Relaxed point defects in BAs (P63mc)

Each is one defect in a periodic cell, named by the atoms that it adds and removes. Nearby atoms may have rearranged, and its site needn't be the most stable one. Unless it was free, the lattice is the bulk crystal's, which may come from another functional.

One interstitial H atom (As36B36H, charge +1), loosely relaxed in r2SCAN:
73
Lattice="10.0986 0 0 5.0493 8.7456 0 0 0 11.1487" pbc="T T T"
B 6.74 1.949 0
B 8.338 4.89 0.017
B 11.753 4.864 0
B 6.687 7.726 0.023
B 13.459 7.774 0
B 9.936 2.044 0.07
As 3.363 1.934 2.08
As 6.724 1.942 2.084
As 10.081 1.957 2.115
As 5.031 4.852 2.077
As 8.392 4.864 2.093
As 11.768 4.859 2.083
As 6.717 7.765 2.093
As 10.09 7.77 2.08
As 13.456 7.774 2.083
B 1.677 0.97 2.768
B 5.046 0.967 2.779
B 8.404 0.971 2.79
B 3.353 3.883 2.773
B 6.716 3.887 2.781
B 10.086 3.902 2.791
B 5.034 6.795 2.779
B 8.408 6.806 2.781
B 11.774 6.803 2.78
As 1.677 0.969 4.86
As 5.047 0.967 4.861
As 8.41 0.97 4.875
As 3.355 3.884 4.86
As 6.719 3.884 4.864
As 10.088 3.891 4.874
As 5.035 6.794 4.861
As 8.411 6.8 4.861
As 11.774 6.801 4.865
B 6.719 7.762 5.543
B 3.361 1.938 5.55
B 6.724 1.941 5.564
B 10.096 1.942 5.57
B 5.034 4.851 5.562
B 8.398 4.857 5.559
B 11.77 4.857 5.564
B 10.09 7.77 5.562
B 13.454 7.769 5.565
As 3.376 1.938 7.632
As 6.73 1.943 7.647
As 5.032 4.849 7.647
As 8.396 4.854 7.64
As 11.77 4.858 7.649
As 6.722 7.746 7.621
As 10.093 7.769 7.645
As 13.458 7.769 7.649
As 10.098 1.937 7.668
B 1.704 0.939 8.307
B 5.056 0.967 8.345
B 8.415 0.969 8.346
B 3.349 3.878 8.344
B 6.719 3.887 8.349
B 10.081 3.894 8.347
B 5.04 6.793 8.345
B 8.409 6.797 8.336
B 11.776 6.802 8.351
As 1.874 0.812 10.362
As 5.088 0.963 10.432
As 8.399 0.965 10.424
As 3.33 3.867 10.428
As 6.698 3.888 10.435
As 10.021 3.999 10.431
As 5.02 6.78 10.43
As 8.413 6.814 10.424
As 11.779 6.806 10.436
H 11.038 2.184 10.651
B 3.414 1.919 11.145
B 5.008 4.84 11.142
B 10.097 7.772 11.145

One interstitial H atom (As36B36H, charge -1), loosely relaxed in r2SCAN:
73
Lattice="10.0986 0 0 5.0493 8.7456 0 0 0 11.1487" pbc="T T T"
As 10.088 1.938 2.059
As 3.344 1.951 2.072
As 6.681 1.968 2.071
As 11.776 4.843 2.071
As 5.063 4.87 2.085
As 8.438 4.858 2.082
As 13.459 7.727 2.073
As 6.743 7.797 2.08
As 10.107 7.781 2.078
B 1.682 1.009 2.754
B 5.005 1.006 2.758
B 3.375 3.896 2.772
B 6.749 3.898 2.778
B 10.128 3.872 2.756
B 5.065 6.819 2.778
B 8.425 6.81 2.767
B 11.789 6.753 2.758
B 7.886 0.673 3.043
H 6.919 0.121 3.584
As 1.705 0.992 4.847
As 5.073 0.992 4.847
As 10.124 3.9 4.849
As 11.809 6.814 4.848
As 8.447 0.994 4.94
As 3.384 3.901 4.861
As 6.755 3.897 4.867
As 5.067 6.821 4.866
As 8.434 6.815 4.855
B 10.118 7.787 5.547
B 3.386 1.952 5.56
B 6.748 1.96 5.598
B 10.138 1.968 5.569
B 5.068 4.872 5.563
B 8.436 4.871 5.558
B 11.797 4.875 5.561
B 6.751 7.79 5.557
B 13.485 7.783 5.598
As 3.379 1.953 7.644
As 8.431 4.869 7.646
As 11.794 4.867 7.646
As 6.745 7.786 7.645
As 10.113 7.784 7.641
As 6.74 1.959 7.669
As 10.117 1.958 7.655
As 5.063 4.868 7.652
As 13.479 7.778 7.669
B 1.705 0.982 8.349
B 8.432 6.815 8.348
B 5.061 0.983 8.356
B 8.43 0.984 8.364
B 3.382 3.898 8.352
B 6.749 3.904 8.36
B 10.115 3.905 8.353
B 5.068 6.813 8.36
B 11.795 6.811 8.356
As 1.707 0.988 10.428
As 5.069 0.983 10.441
As 3.384 3.9 10.438
As 6.752 3.901 10.444
As 10.123 3.904 10.432
As 5.067 6.816 10.444
As 8.431 6.813 10.438
As 11.8 6.817 10.44
As 8.455 0.997 10.452
B 3.382 1.955 11.137
B 6.755 1.955 11.142
B 10.152 1.975 11.139
B 5.066 4.871 11.146
B 8.435 4.868 11.143
B 11.798 4.87 11.138
B 6.748 7.789 11.141
B 10.111 7.783 11.141
B 13.482 7.792 11.143

One interstitial H atom (As70B70H, atomic moments summing to 0.6 μB), relaxed in r2SCAN:
141
Lattice="10.0986 5.8304 -5.5743 3.3662 11.6608 5.5743 11.7816 -2.9152 5.5743" pbc="T T T"
As 8.411 4.863 -3.502
As 11.778 4.867 -3.482
As 10.167 7.815 -3.437
B 6.73 3.891 -2.79
B 10.094 3.892 -2.792
B 8.44 6.818 -2.826
B 11.811 6.804 -2.753
As 19.767 3.64 -0.883
As 1.76 0.986 -0.688
As 6.733 3.889 -0.704
As 10.087 3.889 -0.703
As 13.432 3.883 -0.699
As 16.747 3.884 -0.706
As 8.423 6.806 -0.72
As 11.795 6.799 -0.682
As 15.15 6.8 -0.698
As 10.103 9.731 -0.682
As 13.466 9.718 -0.697
As 11.781 12.635 -0.699
B 3.427 1.948 0.005
B 6.753 1.947 -0.002
B 10.104 1.945 0.002
B 13.457 1.941 0.004
B 5.053 4.863 -0.001
B 8.41 4.865 -0.008
B 11.762 4.856 0.006
B 15.09 4.861 0.003
B 18.413 4.856 -0.007
B 6.734 7.77 -0.008
B 10.103 7.779 -0.004
B 13.472 7.779 0.01
B 16.838 7.771 -0.001
B 8.402 10.677 0.006
B 11.788 10.697 0.01
B 15.147 10.691 0.003
B 13.464 13.615 -0.001
As 5.034 -0.969 2.08
As 3.384 1.946 2.092
As 6.737 1.946 2.083
As 10.101 1.941 2.09
As 13.464 1.94 2.089
As 16.826 1.942 2.085
As 1.694 4.875 2.092
As 5.052 4.861 2.085
As 8.415 4.861 2.08
As 11.779 4.853 2.088
As 15.142 4.859 2.083
As 18.514 4.856 2.073
As 6.733 7.774 2.08
As 10.096 7.774 2.082
As 13.467 7.774 2.092
As 16.833 7.775 2.084
As 20.201 7.768 2.093
As 8.408 10.691 2.088
As 11.781 10.692 2.092
As 15.146 10.689 2.09
As 18.511 10.687 2.088
As 10.095 13.601 2.083
As 13.465 13.608 2.084
As 16.826 13.604 2.088
B 5.057 0.973 2.791
B 8.416 0.969 2.779
B 11.785 0.973 2.802
B 15.149 0.974 2.79
B 3.371 3.892 2.792
B 6.734 3.889 2.786
B 10.095 3.885 2.788
B 13.465 3.888 2.791
B 16.832 3.886 2.784
B 5.051 6.804 2.786
B 8.414 6.803 2.785
B 11.778 6.799 2.782
B 15.152 6.802 2.785
B 18.514 6.799 2.783
B 21.896 6.829 2.822
B 6.727 9.717 2.788
B 10.093 9.718 2.783
B 13.464 9.719 2.793
B 16.828 9.718 2.793
B 20.191 9.71 2.79
B 8.416 12.635 2.791
B 11.782 12.639 2.786
B 15.145 12.632 2.793
B 18.509 12.631 2.789
B 16.82 15.549 2.79
As 8.423 0.959 4.862
As 11.835 1.033 4.886
As 15.159 0.978 4.876
As 6.733 3.885 4.872
As 10.096 3.878 4.873
As 13.485 3.915 4.873
As 16.834 3.886 4.871
As 5.048 6.804 4.872
As 8.413 6.8 4.871
As 11.772 6.793 4.864
As 15.158 6.808 4.867
As 18.51 6.792 4.872
As 3.36 9.73 4.863
As 6.724 9.719 4.873
As 10.086 9.713 4.865
As 13.457 9.713 4.877
As 16.825 9.719 4.882
As 20.178 9.692 4.875
As 8.451 12.636 4.873
As 11.793 12.638 4.868
As 15.146 12.626 4.882
As 18.503 12.626 4.874
As 21.837 12.562 4.868
H 11.071 -1.372 5.336
B 10.108 1.932 5.583
B 13.497 1.998 5.579
B 8.414 4.857 5.577
B 11.78 4.854 5.571
B 15.16 4.878 5.572
B 6.729 7.776 5.576
B 10.094 7.773 5.572
B 13.459 7.759 5.551
B 16.832 7.781 5.576
B 21.852 10.643 5.577
B 5.043 10.705 5.583
B 8.408 10.693 5.57
B 11.763 10.695 5.551
B 15.137 10.685 5.595
B 18.507 10.687 5.578
B 23.51 13.522 5.569
B 20.179 13.596 5.574
B 12.077 -0.8 5.698
As 13.451 7.742 7.623
As 11.746 10.695 7.623
As 11.776 4.847 7.655
As 15.151 4.863 7.657
As 10.091 7.771 7.658
As 16.829 7.779 7.663
As 15.132 10.681 7.697
As 18.511 10.692 7.663
B 13.401 9.682 8.297
B 13.469 3.896 8.366
B 11.769 6.784 8.355
B 15.145 6.806 8.354
B 10.074 9.718 8.355
B 16.833 9.722 8.376
